Relaxed structures: In0.6875Ga0.3125As/Al0.8125Ga0.1875As0.625Sb0.375 on InP(001)

Each layer is strained to the substrate's lattice, and an alloy is one quasirandom cell.

A superlattice of the two layers (Al20As39Ga10In18Sb9), relaxed in r2SCAN:
96
Lattice="8.3226 0 0 0 8.3226 0 0 0 35.4798" pbc="T T T"
In 4.183 4.157 0.63
Ga 4.161 0.006 0.691
In 8.302 4.158 0.682
In 0.005 0.006 0.793
As 2.219 0.005 2.205
As 6.108 0.017 2.195
As 6.226 4.145 2.226
As 2.097 4.158 2.193
In 6.193 6.241 3.747
In 2.132 2.098 3.787
In 6.19 2.083 3.806
In 2.135 6.228 3.774
As 0.004 2.075 5.302
As 8.309 6.25 5.253
As 4.157 2.192 5.445
As 4.184 6.139 5.397
In 8.297 8.302 6.845
Ga 4.179 4.189 6.883
In 8.298 4.185 6.853
In 4.18 8.306 6.855
As 2.179 4.261 8.302
As 6.137 4.163 8.389
As 2.076 8.226 8.364
As 6.239 0.003 8.451
In 2.113 2.09 9.776
Ga 6.198 2.086 9.787
Ga 2.119 6.239 9.768
Ga 6.208 6.239 9.778
As 0.006 6.21 11.068
As 8.222 2.111 11.158
As 4.16 6.32 11.195
As 4.25 1.997 11.284
In 8.305 8.297 12.646
In 4.167 4.183 12.73
In 8.316 4.187 12.718
Ga 4.183 8.298 12.685
As 2.169 8.318 14.108
As 6.157 8.292 14.147
As 2.076 4.161 14.285
As 6.246 4.179 14.279
In 6.233 2.042 15.747
In 2.094 2.018 15.777
In 2.094 6.299 15.781
In 6.231 6.271 15.797
As 8.309 2.037 17.346
As 4.18 2.042 17.364
As 4.166 6.275 17.384
As 8.32 6.281 17.364
Al 4.166 4.154 18.639
Ga 0 4.156 18.663
Al 4.252 0.002 18.754
Al 8.237 0.002 18.758
Sb 2.091 4.155 20.235
Sb 6.238 4.158 20.229
As 6.239 8.321 20.211
Sb 2.087 0.003 20.251
Al 6.238 1.963 21.698
Al 6.238 6.356 21.698
Al 2.093 2.077 21.833
Al 2.093 6.242 21.825
As 4.208 2.045 23.15
As 8.286 2.045 23.092
As 4.205 6.273 23.148
As 8.289 6.274 23.092
Ga 8.226 4.158 24.4
Al 8.313 0 24.488
Al 4.285 4.158 24.463
Al 4.174 8.321 24.568
Sb 2.05 4.159 25.897
As 6.287 4.162 25.891
As 2.036 8.32 25.879
As 6.287 8.321 25.891
Al 6.348 2.08 27.243
Al 6.348 6.242 27.246
Ga 1.97 1.971 27.354
Al 1.956 6.363 27.362
Sb 4.189 2.04 28.756
As 8.276 2.057 28.778
Sb 4.191 6.285 28.755
As 8.272 6.268 28.784
Ga 8.314 4.159 30.15
Al 8.202 0.002 30.197
Al 4.153 4.163 30.263
Al 4.301 -0.001 30.39
Sb 2.04 8.321 31.72
As 6.304 0 31.789
Sb 2.049 4.164 31.796
Sb 6.261 4.161 31.794
Al 2.069 2.039 33.343
Al 6.259 1.965 33.271
Al 6.259 6.358 33.273
Al 2.068 6.285 33.352
As 4.179 1.958 34.649
As 8.308 2.041 34.638
As 8.305 6.283 34.649
As 4.182 6.365 34.658
